Relaxed point defects in Ba5Nb2O11 (C2/c)

Each is one defect in a periodic cell, named by the atoms that it adds and removes. Nearby atoms may have rearranged, and its site needn't be the most stable one. Unless it was free, the lattice is the bulk crystal's, which may come from another functional.

O in place of one Ba atom (Ba29Nb12O67, charge -2), loosely relaxed in r2SCAN:
108
Lattice="0 -10.4596 0 9.1152 -5.2298 0.0353 -0.5284 0 18.3632" pbc="T T T"
O 3.666 -9.929 0.041
O 5.309 -5.543 0.027
O 0.606 -4.759 0.044
O 6.523 -4.662 0.07
Ba 9.024 -14.023 0.406
Ba 6.037 -8.768 0.381
Ba 3.016 -3.688 0.438
O 4.614 -12.809 1.908
O 7.681 -7.593 1.916
O 1.611 -7.633 1.967
O 7.478 -12.975 2.239
O 4.489 -7.698 2.236
O 1.447 -2.494 2.186
O 0.065 -10.451 2.317
O 6.173 -10.426 2.337
O 3.109 -5.204 2.517
Ba 2.901 -10.518 2.559
Ba 9.019 -10.549 2.621
Ba 5.964 -5.281 2.6
Nb 5.955 -12.173 3.116
Nb -0.077 -1.769 3.098
Nb 2.968 -7.026 3.173
O 8.883 -8.573 4.448
O 5.853 -13.774 4.486
O 4.592 -11.404 4.51
O 2.977 -8.577 4.482
O 7.607 -6.194 4.525
Ba 8.799 -14.025 4.607
Ba 5.892 -8.774 4.633
O 1.514 -6.299 4.634
O 7.301 -11.517 4.687
Ba 2.836 -3.54 4.726
O 1.184 -1.04 4.686
O 4.266 -6.332 4.822
Nb 5.903 -12.255 6.064
Nb 2.818 -6.998 6.117
Nb 8.836 -6.967 6.084
O 1.351 -8.4 6.547
Ba 2.893 -10.542 6.675
Ba 8.86 -10.398 6.731
O 4.326 -13.05 6.832
O 7.283 -7.862 6.812
Ba 5.864 -5.213 6.756
O 7.173 -13.214 7.048
O 5.913 -10.614 7.039
O 2.953 -5.3 7.012
O 1.08 -2.738 6.96
O 8.735 -5.44 7.119
O 3.994 -8.017 7.241
O 1.167 -7.294 7.476
Ba 2.777 -3.337 8.846
Ba 5.875 -8.758 8.867
O 2.219 -11.099 9.167
O 3.715 -11.03 9.205
O 0.611 -5.067 9.226
O 8.357 -9.687 9.261
O 5.917 -5.996 9.29
O 5.142 -4.709 9.271
Ba 6.02 -12.409 9.517
Ba 2.708 -6.829 9.58
Ba 8.818 -6.694 9.567
O 4.297 -8.167 11.22
O 1.283 -2.786 11.346
O 6.095 -10.409 11.41
O 7.309 -13.32 11.464
O 4.196 -13.038 11.511
O 1.156 -7.709 11.522
O 7.172 -7.711 11.51
O 0.015 -10.435 11.576
O 2.974 -5.188 11.583
Ba 2.777 -10.498 11.679
Ba -0.27 -5.172 11.726
Ba 5.744 -5.212 11.827
Nb -0.251 -8.706 12.313
Nb 5.766 -8.744 12.298
Nb 2.731 -3.462 12.365
Ba 5.759 -12.187 13.738
O 4.454 -9.647 13.696
Ba -0.352 -1.72 13.748
O 7.487 -14.874 13.798
O 8.594 -12.393 13.836
O 5.507 -7.175 13.778
Ba 2.641 -6.942 13.803
O 1.378 -4.365 13.765
O 2.552 -1.923 13.823
O 7.124 -9.319 13.909
O 1.049 -9.302 13.952
O 4.086 -4.087 13.994
Nb 8.62 -13.956 15.309
Nb 5.617 -8.711 15.25
Nb 2.575 -3.497 15.311
Ba 2.627 -10.468 15.814
Ba -0.434 -5.244 15.819
Ba 5.654 -5.247 15.869
O 4.002 -7.997 16.032
O 0.949 -2.751 16.036
O 7.01 -13.215 16.077
O 5.591 -10.391 16.156
O 2.542 -5.175 16.213
O 8.619 -15.609 16.271
O 0.718 -7.757 16.428
O 6.841 -7.789 16.414
O 3.735 -2.559 16.52
Ba 5.629 -12.197 18.024
Ba 2.59 -7.091 18.009
Ba -0.379 -1.804 18.005
O 1.746 -10.479 18.328
O 7.845 -10.642 18.391

O in place of one Ba atom (Ba29Nb12O67, charge -4), loosely relaxed in r2SCAN:
108
Lattice="0 -10.4596 0 9.1152 -5.2298 0.0353 -0.5284 0 18.3632" pbc="T T T"
O 0.626 -4.718 0.016
O 6.89 -5.238 0.063
Ba 9.024 -13.979 0.269
Ba 6.053 -8.674 0.343
Ba 2.968 -3.487 0.325
O 4.833 -13.138 1.882
O 1.769 -7.862 1.873
O 7.821 -7.894 2.046
O 0.102 -0.104 2.129
O 6.048 -10.532 2.185
O 3.116 -5.32 2.177
O 7.65 -12.937 2.255
O 4.584 -7.784 2.331
O 1.56 -2.566 2.339
Ba 2.979 -10.448 2.534
Ba 9.02 -10.433 2.576
Ba 5.97 -5.267 2.558
Nb 6.056 -12.234 3.07
Nb 2.973 -7.003 3.089
Nb -0.013 -1.727 3.106
O 4.528 -11.562 4.393
O 1.534 -6.282 4.375
O 7.603 -6.299 4.422
O 6.022 -13.771 4.507
O 7.231 -11.342 4.604
Ba 5.957 -8.741 4.57
O 2.993 -8.526 4.572
Ba 2.903 -3.533 4.589
O -0.036 -3.324 4.612
O 4.244 -6.158 4.672
O 1.187 -0.937 4.667
Ba 8.912 -13.957 4.762
Nb 5.81 -12.164 6.02
Nb 8.882 -7.003 6.102
Nb 2.853 -6.945 6.06
Ba 2.81 -10.454 6.671
Ba 8.909 -10.533 6.668
Ba 5.918 -5.189 6.664
O 1.294 -7.77 6.753
O 7.328 -7.838 6.836
O 8.649 -5.276 6.829
O 2.618 -5.218 6.83
O 4.349 -2.642 6.811
O 7.251 -12.935 6.948
O 5.654 -10.468 6.859
O 4.102 -7.742 7.228
O 1.121 -2.389 7.231
Ba 5.874 -8.706 8.882
Ba 2.813 -3.502 8.884
O 5.323 -4.602 9.141
O 3.392 -11.093 9.163
O 8.088 -10.244 9.155
O 2.223 -10.142 9.191
O 6.15 -5.845 9.218
O 0.449 -5.275 9.177
Ba 1.956 -7.465 9.492
Ba -0.243 -0.846 9.495
Ba 6.457 -12.559 9.576
O 8.742 -13.932 10.115
O 4.215 -8.102 11.222
O 1.264 -2.761 11.217
O 2.887 -5.158 11.345
O 5.969 -10.373 11.384
O 7.103 -7.709 11.377
O 4.125 -2.587 11.437
Ba 2.846 -10.576 11.73
Ba 8.761 -10.313 11.762
O 1.045 -7.409 11.847
Ba 5.625 -5.23 11.755
O 6.961 -13.31 11.9
O 0.126 -10.548 11.868
Nb -0.346 -8.699 12.092
Nb 5.719 -8.692 12.244
Nb 2.673 -3.507 12.249
O 4.425 -9.619 13.723
O 1.354 -4.343 13.714
Ba 5.681 -12.201 13.823
O 7.11 -9.283 13.822
O 5.483 -7.151 13.755
Ba 2.649 -6.927 13.79
O 2.551 -1.924 13.792
Ba -0.395 -1.705 13.813
O 7.515 -14.948 13.877
O 4.045 -4.159 13.865
O 8.436 -12.337 13.954
O 1.092 -9.167 13.961
Nb 8.66 -13.91 15.198
Nb 5.615 -8.707 15.203
Nb 2.607 -3.469 15.221
Ba 2.539 -10.45 15.795
Ba -0.429 -5.214 15.786
Ba 5.683 -5.208 15.822
O 5.745 -10.381 16.114
O 4.043 -8.05 16.107
O 1.033 -2.755 16.073
O -0.245 -10.349 16.244
O 2.615 -5.143 16.17
O 7.041 -13.349 16.251
O 6.903 -7.748 16.284
O 3.888 -2.586 16.354
O 0.723 -7.696 16.462
Ba 5.617 -12.09 17.987
Ba 2.596 -6.965 17.969
Ba -0.447 -1.747 17.97
O 2.077 -11.079 18.366
O 7.867 -10.604 18.368
O 3.287 -10.188 18.353
O 4.989 -5.833 18.35

O in place of one Ba atom (Ba29Nb12O67, charge -3, atomic moments summing to 0.9 μB), loosely relaxed in r2SCAN:
108
Lattice="0 -10.4596 0 9.1152 -5.2298 0.0353 -0.5284 0 18.3632" pbc="T T T"
O 0.629 -4.734 0.012
O 6.889 -5.252 0.062
Ba 9.013 -13.972 0.284
Ba 6.051 -8.667 0.35
Ba 2.971 -3.498 0.324
O 4.82 -13.137 1.9
O 1.764 -7.865 1.883
O 7.813 -7.898 2.068
O 0.094 -0.105 2.136
O 6.038 -10.529 2.193
O 3.106 -5.318 2.191
O 7.642 -12.937 2.265
O 4.579 -7.78 2.336
O 1.549 -2.567 2.34
Ba 2.983 -10.453 2.521
Ba 9.025 -10.432 2.567
Ba 5.974 -5.264 2.552
Nb 6.051 -12.228 3.072
Nb 2.969 -7.004 3.09
Nb -0.016 -1.727 3.112
O 4.524 -11.562 4.416
O 1.526 -6.291 4.392
O 7.599 -6.305 4.443
O 6.016 -13.767 4.524
O 7.224 -11.339 4.613
Ba 5.97 -8.739 4.552
O 3 -8.525 4.583
Ba 2.914 -3.535 4.563
O -0.02 -3.317 4.636
Ba 8.919 -13.959 4.743
O 4.238 -6.156 4.682
O 1.182 -0.928 4.674
Nb 5.814 -12.17 6.037
Nb 8.892 -6.997 6.119
Nb 2.85 -6.945 6.069
Ba 8.91 -10.541 6.615
Ba 2.824 -10.443 6.591
Ba 5.922 -5.188 6.607
O 1.299 -7.784 6.769
O 8.628 -5.266 6.839
O 2.6 -5.217 6.839
O 4.357 -2.647 6.84
O 5.646 -10.471 6.874
O 7.356 -7.851 6.869
O 7.267 -12.925 6.96
O 4.103 -7.726 7.248
O 1.144 -2.318 7.273
Ba 5.863 -8.712 8.871
Ba 2.808 -3.521 8.861
O 5.366 -4.61 9.146
O 3.428 -10.986 9.165
O 8.119 -10.313 9.161
O 2.253 -10.153 9.191
O 6.127 -5.833 9.218
O 0.451 -5.214 9.167
Ba 1.943 -7.455 9.5
Ba -0.273 -0.818 9.5
Ba 6.473 -12.569 9.573
O 8.75 -13.914 10.112
O 4.206 -8.131 11.192
O 1.272 -2.744 11.19
O 5.986 -10.373 11.345
O 2.885 -5.14 11.289
O 7.085 -7.708 11.353
O 4.115 -2.569 11.395
Ba 2.812 -10.567 11.808
Ba 8.757 -10.312 11.809
O 1.051 -7.403 11.848
Ba 5.631 -5.24 11.817
O 6.957 -13.331 11.893
O 0.094 -10.543 11.867
Nb -0.345 -8.689 12.118
Nb 5.712 -8.707 12.228
Nb 2.68 -3.503 12.223
O 4.427 -9.623 13.707
O 5.476 -7.161 13.745
O 1.356 -4.34 13.693
Ba 5.68 -12.208 13.832
O 7.105 -9.287 13.802
Ba 2.639 -6.93 13.821
O 4.04 -4.163 13.825
O 2.549 -1.926 13.782
O 7.499 -14.959 13.898
O 8.443 -12.357 13.936
O 1.084 -9.184 13.944
Ba 8.712 -6.943 13.862
Nb 8.654 -13.926 15.21
Nb 5.617 -8.704 15.201
Nb 2.599 -3.474 15.208
Ba 2.547 -10.455 15.803
Ba -0.442 -5.22 15.79
Ba 5.652 -5.204 15.834
O 5.752 -10.384 16.099
O 4.044 -8.058 16.106
O 2.629 -5.154 16.146
O 1.037 -2.765 16.075
O 7.053 -13.349 16.262
O -0.223 -10.345 16.259
O 6.908 -7.746 16.271
O 3.902 -2.601 16.322
O 0.726 -7.694 16.446
Ba 5.592 -12.077 17.982
Ba 2.591 -6.963 17.967
Ba -0.447 -1.755 17.976
O 2.122 -11.125 18.365
O 7.861 -10.603 18.368
O 3.294 -10.186 18.35
O 4.982 -5.835 18.356

O in place of one Nb atom (Ba30Nb11O67, charge -1), loosely relaxed in r2SCAN:
108
Lattice="0 -10.4596 0 9.1152 -5.2298 0.0353 -0.5284 0 18.3632" pbc="T T T"
O 2.587 -11.077 0.04
Ba 9.035 -13.962 0.108
O 8.376 -10.645 0.059
O 3.819 -10.216 0.053
O 6.824 -5.06 0.077
O 0.598 -4.737 0.053
Ba 6.036 -8.728 0.376
Ba 2.942 -3.493 0.367
O 1.669 -7.764 1.92
O 4.723 -13.032 2.024
O 7.756 -7.79 2.058
O 0.143 -10.525 2.169
O 3.184 -5.296 2.248
O 7.578 -13.02 2.295
O 6.161 -10.506 2.338
O 4.523 -7.847 2.351
O 1.516 -2.603 2.38
Ba 2.999 -10.476 2.558
Ba 9.014 -10.436 2.593
Ba 5.985 -5.256 2.556
Nb 6.052 -12.235 3.135
Nb 2.961 -6.996 3.081
Nb -0.027 -1.71 3.093
O 1.599 -6.178 4.444
O 4.605 -11.456 4.531
Ba -0.11 -8.755 4.493
O 7.649 -6.191 4.484
O 5.949 -13.775 4.622
Ba 5.958 -8.745 4.577
O 2.856 -8.539 4.578
Ba 2.924 -3.519 4.58
O 8.952 -8.531 4.657
O 4.289 -6.285 4.743
O 1.207 -0.981 4.711
O 7.32 -11.51 4.768
Nb 2.845 -6.977 6.047
Nb 5.858 -12.209 6.099
Nb 8.863 -6.975 6.083
Ba 2.873 -10.491 6.638
Ba -0.164 -5.212 6.629
Ba 5.879 -5.21 6.691
O 1.204 -7.722 6.763
O 4.292 -13.026 6.884
O 7.303 -7.76 6.888
O 2.735 -5.294 6.94
O 5.749 -10.528 6.999
O 8.71 -5.277 6.97
O 1.051 -2.532 7.207
O 7.09 -13.043 7.322
O 4.024 -7.879 7.257
Ba -0.082 -8.695 8.693
Ba 2.771 -3.465 8.846
Ba 5.884 -8.741 8.864
O 3.367 -11.007 9.237
O 2.059 -10.276 9.183
O 8.375 -9.836 9.226
O 6.15 -5.898 9.245
O 0.525 -5.419 9.194
O 5.009 -4.919 9.237
Ba 5.691 -12.216 9.604
Ba 8.775 -6.928 9.59
Ba 2.809 -6.834 9.565
O 7.654 -13.21 11.1
O -0.323 -10.028 11.217
O 4.303 -8.1 11.203
O 0.906 -8.006 11.25
O 1.429 -2.523 11.244
O 6.053 -10.399 11.372
O 7.203 -7.723 11.512
O 2.696 -5.188 11.514
O 4.315 -2.764 11.514
O -0.326 -8.672 11.7
Ba 2.572 -10.377 11.845
Ba -0.317 -5.312 11.819
Ba 5.803 -5.182 11.861
Nb 5.765 -8.741 12.308
Nb 2.715 -3.454 12.346
O 4.399 -9.56 13.668
O 1.269 -4.157 13.709
O 7.073 -9.394 13.848
O 5.572 -7.171 13.769
O 2.714 -1.918 13.808
O 7.252 -14.77 13.866
Ba 5.708 -12.199 13.92
O 1.1 -9.469 13.923
O -0.375 -6.997 13.907
Ba 2.552 -6.966 13.925
O 3.963 -4.266 13.897
Ba 8.685 -6.937 13.966
Nb 8.679 -13.936 14.93
Nb 5.593 -8.709 15.238
Nb 2.576 -3.489 15.276
Ba 8.638 -10.512 15.891
Ba 2.511 -10.437 15.864
Ba 5.721 -5.159 15.862
O 5.56 -10.408 16.109
O 4.053 -7.96 16.083
O 2.423 -5.181 16.143
O 1.073 -2.634 16.101
O 8.644 -15.615 16.163
O 7.162 -13.131 16.159
O 6.941 -7.868 16.309
O 0.87 -7.914 16.356
O 3.939 -2.75 16.404
Ba 2.572 -6.974 17.945
Ba 5.63 -12.147 17.986
Ba -0.479 -1.694 17.955
O 5.008 -5.833 18.381

O in place of one Nb atom (Ba30Nb11O67, charge -3), loosely relaxed in r2SCAN:
108
Lattice="0 -10.4596 0 9.1152 -5.2298 0.0353 -0.5284 0 18.3632" pbc="T T T"
O 8.323 -10.496 0.048
Ba 9.003 -13.998 0.133
O 2.553 -11.056 0.059
O 3.773 -10.176 0.062
O 5.491 -5.847 0.064
O 6.811 -5.13 0.105
O 0.587 -4.684 0.068
Ba 6.015 -8.694 0.35
Ba 2.938 -3.5 0.364
O 1.61 -7.661 1.919
O 4.705 -12.994 2.012
O 7.697 -7.709 2.07
O 0.154 -10.494 2.241
O 7.553 -13.015 2.296
O 6.174 -10.482 2.328
O 4.468 -7.871 2.33
O 3.206 -5.258 2.288
O 1.491 -2.59 2.377
Ba 2.978 -10.466 2.565
Ba 9.005 -10.449 2.587
Ba 5.986 -5.245 2.587
Nb 6.028 -12.202 3.132
Nb 2.949 -6.975 3.085
Nb -0.045 -1.719 3.111
O 4.625 -11.424 4.516
Ba -0.119 -8.732 4.549
O 2.778 -8.531 4.539
O 1.612 -6.122 4.472
O 7.681 -6.101 4.54
O 5.926 -13.77 4.614
Ba 5.945 -8.736 4.605
O 8.878 -8.512 4.604
Ba 2.909 -3.517 4.618
O 7.344 -11.525 4.746
O 4.318 -6.33 4.724
O 1.228 -0.997 4.738
Nb 5.918 -12.242 6.11
Nb 2.846 -6.99 6.056
Nb 8.875 -6.918 6.104
Ba 2.905 -10.49 6.646
Ba -0.144 -5.202 6.615
Ba 5.894 -5.203 6.726
O 1.222 -7.713 6.788
O 4.325 -13.019 6.868
O 7.296 -7.726 6.871
O 2.851 -5.304 6.94
O 5.799 -10.54 6.967
O 4.057 -7.991 7.143
O 8.784 -5.309 7.119
O 1.057 -2.661 7.086
O 7.176 -13.055 7.287
Ba 5.909 -8.775 8.823
Ba 2.756 -3.392 8.854
Ba 0.083 -8.559 9.008
O 1.971 -10.611 9.116
O 0.595 -5.345 9.125
O 3.398 -11.05 9.229
O 8.348 -9.929 9.211
O 5.135 -4.694 9.211
O 5.847 -6.011 9.261
Ba 5.71 -12.231 9.622
Ba 8.76 -7.013 9.567
Ba 3.097 -6.705 9.592
O 7.37 -13.443 11.027
O 4.47 -8.362 11.05
O 8.535 -15.53 11.167
O 1.601 -7.653 11.205
O 1.37 -2.622 11.224
O 6.289 -10.517 11.454
O 7.204 -7.726 11.521
O 3.024 -5.031 11.508
O 8.513 -14.146 11.612
O 4.274 -12.967 11.594
Ba -0.125 -5.595 11.739
Ba 2.419 -10.135 11.761
Ba 5.837 -5.158 11.883
Nb 5.848 -8.854 12.278
Nb 2.735 -3.344 12.345
O 4.459 -9.662 13.627
O 5.436 -7.201 13.716
Ba 2.58 -6.97 13.707
O 1.387 -4.344 13.699
O 2.473 -1.888 13.825
Ba 5.724 -12.168 13.873
O 7.129 -9.286 13.923
Ba 8.683 -6.945 13.864
O 8.48 -12.274 13.971
O 1.129 -9.334 13.996
O 7.318 -4.536 13.999
O 4.059 -4.038 13.963
Nb 8.65 -13.955 14.974
Nb 5.561 -8.668 15.205
Nb 2.546 -3.493 15.272
Ba 2.514 -10.466 15.854
Ba 8.655 -10.51 15.873
Ba 5.647 -5.16 15.892
O 3.95 -8.026 16.031
O 5.596 -10.363 16.117
O 0.942 -2.76 16.054
O 7.041 -13.265 16.225
O -0.325 -10.35 16.237
O 2.537 -5.145 16.217
O 6.802 -7.74 16.34
O 0.715 -7.758 16.409
O 3.781 -2.601 16.461
Ba 2.536 -7.012 17.917
Ba -0.489 -1.731 17.935
Ba 5.602 -12.114 17.962

O in place of one Nb atom (Ba30Nb11O67, charge -5), loosely relaxed in r2SCAN:
108
Lattice="0 -10.4596 0 9.1152 -5.2298 0.0353 -0.5284 0 18.3632" pbc="T T T"
O 2.489 -10.972 0.084
O 3.648 -10.012 0.076
O 5.468 -5.777 0.073
O 6.835 -5.156 0.126
O 0.667 -4.658 0.076
Ba 9.077 -14.058 0.161
Ba 5.981 -8.636 0.336
Ba 2.961 -3.455 0.316
O 4.709 -12.913 1.893
O 1.604 -7.589 1.944
O 7.651 -7.622 2.08
O 7.559 -12.928 2.198
O 6.196 -10.413 2.249
O 0.121 -10.416 2.325
O 3.178 -5.188 2.312
O 1.44 -2.521 2.323
O 4.461 -7.786 2.369
Ba 2.924 -10.383 2.575
Ba 8.989 -10.405 2.569
Ba 5.968 -5.206 2.59
Nb 6.017 -12.146 3.04
Nb 2.931 -6.91 3.127
Nb -0.077 -1.671 3.137
O 4.628 -11.301 4.387
O 5.893 -13.69 4.474
O 1.56 -6.04 4.499
Ba 5.928 -8.672 4.587
O 8.825 -8.471 4.581
O 2.72 -8.45 4.553
O 7.653 -6.05 4.568
Ba 2.818 -3.467 4.591
Ba 8.911 -13.897 4.653
O 7.338 -11.464 4.66
O 1.222 -1.019 4.744
O 4.247 -6.227 4.768
Nb 5.868 -12.128 5.997
Nb 2.74 -6.863 6.114
Nb 8.852 -6.913 6.144
O 4.227 -12.896 6.617
Ba 2.815 -10.324 6.609
Ba 8.861 -10.417 6.701
Ba 5.89 -5.13 6.695
O 5.796 -10.429 6.838
O 1.159 -7.668 6.815
O 7.247 -7.672 6.874
O 2.719 -5.207 7.043
O 7.08 -13.084 7.089
O 8.858 -5.287 7.098
O 1.005 -2.729 7.083
O 3.975 -7.869 7.15
Ba 3.026 -2.967 8.773
Ba 5.698 -8.636 8.857
O 8.797 -11.214 9.138
O 2.111 -10.823 9.101
O 3.616 -10.766 9.084
O 7.934 -10.002 9.18
O 5.749 -5.911 9.178
O 5.136 -4.546 9.161
Ba -0.068 -8.654 9.295
Ba 5.99 -12.038 9.597
Ba -0.19 -2.162 9.603
Ba 2.949 -6.358 9.731
O 1.533 -3.849 10.785
O -0.187 -10.531 11.048
O 1.446 -7.642 11.131
O 7.257 -13.19 11.184
O 4.353 -8.139 11.153
O 3.963 -12.884 11.372
O 7.115 -7.724 11.397
O 6.026 -10.398 11.57
Ba 6.24 -5 11.747
O 0.503 -1.179 11.742
Ba 2.481 -10.076 11.76
Ba -0.334 -5.766 11.788
O 3.574 -5.267 11.901
Nb 5.762 -8.666 12.305
Nb 2.76 -3.606 12.257
Ba 5.727 -12.15 13.666
O 4.389 -9.57 13.748
O 1.464 -4.468 13.678
O 2.404 -2.03 13.721
O 5.535 -7.166 13.79
Ba 2.699 -6.984 13.776
O 7.111 -9.299 13.949
O 7.408 -4.542 14.049
O 4.198 -3.881 14.017
O 8.434 -12.258 14.088
O 1.197 -9.227 14.073
Ba 8.651 -6.978 14.067
Nb -0.431 -8.713 14.995
Nb 5.596 -8.719 15.242
Nb 2.639 -3.44 15.22
Ba -0.385 -5.235 15.841
Ba 2.541 -10.46 15.866
Ba 5.665 -5.171 15.882
O 4.02 -8.017 16.135
O 2.632 -5.14 16.144
O 1.016 -2.767 16.098
O 5.64 -10.391 16.166
O 7.093 -13.354 16.334
O -0.24 -10.368 16.278
O 6.837 -7.748 16.382
O 0.723 -7.712 16.486
O 3.779 -2.535 16.499
Ba 2.536 -6.938 17.942
Ba 5.685 -12.13 17.953
Ba -0.476 -1.771 17.966
O 7.811 -10.275 18.386

O in place of one Nb atom (Ba30Nb11O67, charge -2, atomic moments summing to 0.9 μB), loosely relaxed in r2SCAN:
108
Lattice="0 -10.4596 0 9.1152 -5.2298 0.0353 -0.5284 0 18.3632" pbc="T T T"
Ba 9.025 -13.993 0.119
O 2.55 -11.045 0.06
O 8.335 -10.505 0.051
O 3.779 -10.177 0.058
O 5.52 -5.858 0.053
O 6.831 -5.125 0.096
O 0.594 -4.682 0.063
Ba 6.027 -8.699 0.363
Ba 2.939 -3.49 0.376
O 1.608 -7.656 1.932
O 4.694 -12.978 2.016
O 7.697 -7.701 2.074
O 0.16 -10.497 2.225
O 7.545 -13.025 2.274
O 6.185 -10.484 2.329
O 4.468 -7.871 2.33
O 3.224 -5.262 2.281
O 1.484 -2.602 2.38
Ba 2.991 -10.466 2.568
Ba 9.009 -10.439 2.59
Ba 5.996 -5.246 2.577
Nb 6.035 -12.208 3.129
Nb 2.954 -6.97 3.091
Nb -0.041 -1.711 3.112
O 4.638 -11.409 4.523
Ba -0.112 -8.731 4.505
O 2.778 -8.527 4.546
O 1.637 -6.091 4.474
O 7.679 -6.09 4.54
O 5.912 -13.771 4.607
Ba 5.954 -8.742 4.589
O 8.849 -8.509 4.607
Ba 2.914 -3.509 4.606
O 7.354 -11.547 4.744
O 4.325 -6.343 4.745
O 1.221 -1.005 4.735
Nb 5.916 -12.241 6.101
Nb 2.848 -6.988 6.056
Nb 8.85 -6.93 6.099
Ba 2.911 -10.506 6.621
Ba -0.15 -5.193 6.614
O 1.187 -7.684 6.741
Ba 5.879 -5.194 6.725
O 4.315 -13.006 6.86
O 7.273 -7.715 6.888
O 5.822 -10.544 6.973
O 2.867 -5.324 6.987
O 8.783 -5.321 7.132
O 1.038 -2.679 7.065
O 3.991 -8.008 7.202
O 7.15 -13.082 7.298
Ba 5.879 -8.786 8.839
Ba 2.731 -3.328 8.836
Ba 0.085 -8.584 8.859
O 1.989 -10.717 9.114
O 0.597 -5.321 9.146
O 3.448 -11.041 9.237
O 8.372 -9.863 9.218
O 5.081 -4.699 9.243
O 5.8 -6.015 9.273
Ba 5.725 -12.264 9.611
Ba 8.744 -7.01 9.57
Ba 3.065 -6.663 9.572
O 7.511 -13.382 11.023
O 4.368 -8.296 11.108
O 1.406 -7.769 11.124
O 8.642 -15.418 11.153
O 1.363 -2.651 11.243
O 6.212 -10.461 11.395
O 7.162 -7.683 11.509
O 4.28 -13.068 11.567
O 2.933 -5.134 11.58
O 8.587 -14.088 11.673
Ba 2.484 -10.246 11.779
Ba -0.197 -5.486 11.752
Ba 5.819 -5.165 11.889
Nb 5.803 -8.811 12.277
Nb 2.728 -3.397 12.36
O 4.458 -9.668 13.642
O 5.425 -7.199 13.729
O 1.369 -4.336 13.729
Ba 2.571 -6.972 13.828
O 2.5 -1.901 13.808
O 8.492 -12.266 13.943
Ba 5.703 -12.167 13.908
O 7.121 -9.292 13.879
Ba 8.684 -6.971 13.928
O 1.139 -9.336 13.958
O 7.322 -4.525 13.964
O 4.058 -4.066 13.96
Nb 8.662 -13.951 14.953
Nb 5.573 -8.68 15.213
Nb 2.563 -3.49 15.286
Ba 2.507 -10.46 15.862
Ba 8.653 -10.514 15.882
Ba 5.663 -5.162 15.891
O 5.628 -10.371 16.119
O 3.978 -8.029 16.054
O 0.978 -2.742 16.081
O 7.074 -13.25 16.207
O -0.321 -10.354 16.204
O 2.557 -5.156 16.206
O 6.851 -7.752 16.304
O 0.763 -7.763 16.36
O 3.817 -2.598 16.445
Ba 2.552 -7.004 17.935
Ba 5.62 -12.117 17.982
Ba -0.487 -1.723 17.956

O in place of one Nb atom (Ba30Nb11O67, charge -4, atomic moments summing to 0.9 μB), loosely relaxed in r2SCAN:
108
Lattice="0 -10.4596 0 9.1152 -5.2298 0.0353 -0.5284 0 18.3632" pbc="T T T"
O 2.476 -10.945 0.086
O 3.65 -10.003 0.078
O 5.481 -5.78 0.074
O 6.84 -5.14 0.125
O 0.673 -4.645 0.072
Ba 9.083 -14.058 0.151
Ba 5.989 -8.63 0.348
Ba 2.972 -3.445 0.321
O 4.695 -12.885 1.912
O 1.597 -7.585 1.949
O 7.645 -7.608 2.089
O 7.553 -12.926 2.192
O 0.128 -10.413 2.32
O 6.205 -10.403 2.271
O 3.192 -5.191 2.309
O 1.439 -2.526 2.321
O 4.461 -7.788 2.371
Ba 2.939 -10.394 2.578
Ba 8.996 -10.401 2.565
Ba 5.978 -5.212 2.592
Nb 6.022 -12.141 3.051
Nb 2.932 -6.911 3.126
Nb -0.071 -1.669 3.135
O 4.642 -11.295 4.416
O 5.897 -13.695 4.479
O 2.722 -8.456 4.55
O 1.576 -6.027 4.496
Ba 8.93 -13.9 4.6
Ba 5.938 -8.683 4.578
O 8.823 -8.474 4.577
O 7.662 -6.042 4.576
Ba 2.829 -3.472 4.579
O 7.346 -11.479 4.678
O 1.228 -1.027 4.747
O 4.25 -6.245 4.785
Nb 5.881 -12.155 6.011
Nb 2.741 -6.876 6.109
Nb 8.852 -6.92 6.136
O 4.236 -12.924 6.623
Ba 2.848 -10.37 6.596
Ba 8.867 -10.406 6.695
Ba 5.889 -5.146 6.695
O 1.126 -7.665 6.769
O 5.806 -10.473 6.886
O 7.248 -7.685 6.873
O 7.078 -13.114 7.127
O 8.856 -5.311 7.127
O 2.721 -5.238 7.066
O 1 -2.739 7.084
O 3.924 -7.912 7.179
Ba 5.695 -8.654 8.845
Ba 3.015 -3.017 8.769
O 2.12 -10.859 9.119
O 3.624 -10.813 9.096
Ba -0.019 -8.617 9.087
O 8.791 -11.199 9.157
O 7.94 -9.984 9.19
O 5.751 -5.948 9.189
O 5.127 -4.591 9.178
Ba 5.998 -12.06 9.605
Ba -0.229 -2.096 9.572
Ba 2.984 -6.421 9.709
O -0.253 -10.339 10.942
O 1.479 -3.671 10.856
O 7.379 -13.28 11.11
O 1.424 -7.651 11.107
O 4.349 -8.216 11.151
O 4.05 -12.944 11.382
O 7.084 -7.753 11.365
O 6.087 -10.477 11.611
Ba 2.46 -10.071 11.764
Ba -0.285 -5.711 11.804
Ba 6.158 -5.067 11.775
O 0.246 -0.928 11.759
O 3.495 -5.285 11.877
Nb 5.769 -8.727 12.305
Nb 2.775 -3.577 12.275
O 1.466 -4.469 13.714
O 2.393 -2.016 13.682
Ba 5.705 -12.127 13.814
O 4.395 -9.591 13.757
O 5.526 -7.18 13.759
Ba 2.694 -6.968 13.814
O 7.118 -9.295 13.94
O 7.412 -4.548 14.021
O 4.193 -3.893 14.005
O 8.412 -12.258 14.063
O 1.2 -9.215 14.061
Ba 8.644 -6.997 14.11
Nb 8.682 -13.939 15.014
Nb 5.599 -8.703 15.245
Nb 2.634 -3.453 15.224
Ba -0.387 -5.247 15.846
Ba 2.531 -10.452 15.88
Ba 5.675 -5.162 15.892
O 4.029 -7.999 16.132
O 1.034 -2.751 16.105
O 5.669 -10.376 16.17
O 2.66 -5.119 16.182
O 7.091 -13.327 16.313
O -0.251 -10.367 16.258
O 6.855 -7.724 16.354
O 0.742 -7.705 16.459
O 3.8 -2.502 16.451
Ba 5.68 -12.124 17.969
Ba 2.542 -6.941 17.956
Ba -0.476 -1.779 17.983
O 7.81 -10.232 18.383
